Relaxed structures: Fm-3m Na2O(111) on Fm-3m ThO2(111)

1 cell of Na2O(111) on 1 of ThO2(111), with [01-1] along [10-1]; the film is strained by +2.4% and +2.4% in the plane and −1.5% along its normal. The learned potential PET-MAD placed the film on the substrate, for up to three pairs of terminations. DFT then relaxed up to 6 Å on each side of the interface, with the rest of the substrate held and the rest of the film rigid, and the same atoms of each slab alone.

The interface (12 Na, 18 O and 6 Th atoms), relaxed in r2SCAN+rVV10:
36
Lattice="3.9524 0 0 -1.9762 3.4229 0 0 0 50.4" pbc="T T F"
O 3.948 0.001 7.397
Th 1.973 1.14 8.133
O -0.001 2.284 8.973
O 1.976 1.141 10.484
Th -0.002 2.282 11.302
O 0 0 12.118
O 0 2.282 13.732
Th 0 0 14.539
O 1.976 1.141 15.345
O 0 0 16.959
Th 1.976 1.141 17.766
O 0 2.282 18.573
O 1.976 1.141 20.183
Th 0 2.283 20.989
O 0 0.001 21.793
O 0 2.284 23.408
Th 0 0.002 24.201
O 1.976 1.143 24.956
Na -0.002 2.285 26.322
O -0.001 0.003 26.824
Na 1.977 1.145 27.442
Na 0 0.004 29.12
O 1.975 1.146 29.847
Na -0.004 2.288 30.613
Na 1.973 1.148 32.189
O -0.003 2.289 32.956
Na -0.003 0.007 33.725
Na -0.003 2.289 35.295
O -0.003 0.007 36.062
Na 1.973 1.147 36.831
Na -0.003 0.007 38.401
O 1.977 1.153 39.166
Na -0.002 2.284 39.923
Na 1.976 1.153 41.497
O -0.003 2.291 42.279
Na 0.003 0.007 43.066

The strained slab of Fm-3m Na2O(111) alone (12 Na and 6 O atoms), relaxed in r2SCAN+rVV10:
18
Lattice="3.9524 0 0 -1.9762 3.4229 0 0 0 30.24" pbc="T T F"
Na -0.001 2.291 6.556
O -0.001 0.009 7.339
Na 1.975 1.151 8.108
Na -0.003 0.01 9.686
O 1.973 1.151 10.457
Na -0.004 2.292 11.222
Na 1.971 1.152 12.798
O -0.005 2.293 13.565
Na -0.005 0.011 14.334
Na -0.005 2.293 15.904
O -0.005 0.011 16.671
Na 1.971 1.152 17.44
Na -0.005 0.011 19.01
O 1.975 1.158 19.775
Na -0.004 2.289 20.532
Na 1.973 1.158 22.106
O -0.005 2.296 22.888
Na 0.001 0.011 23.674
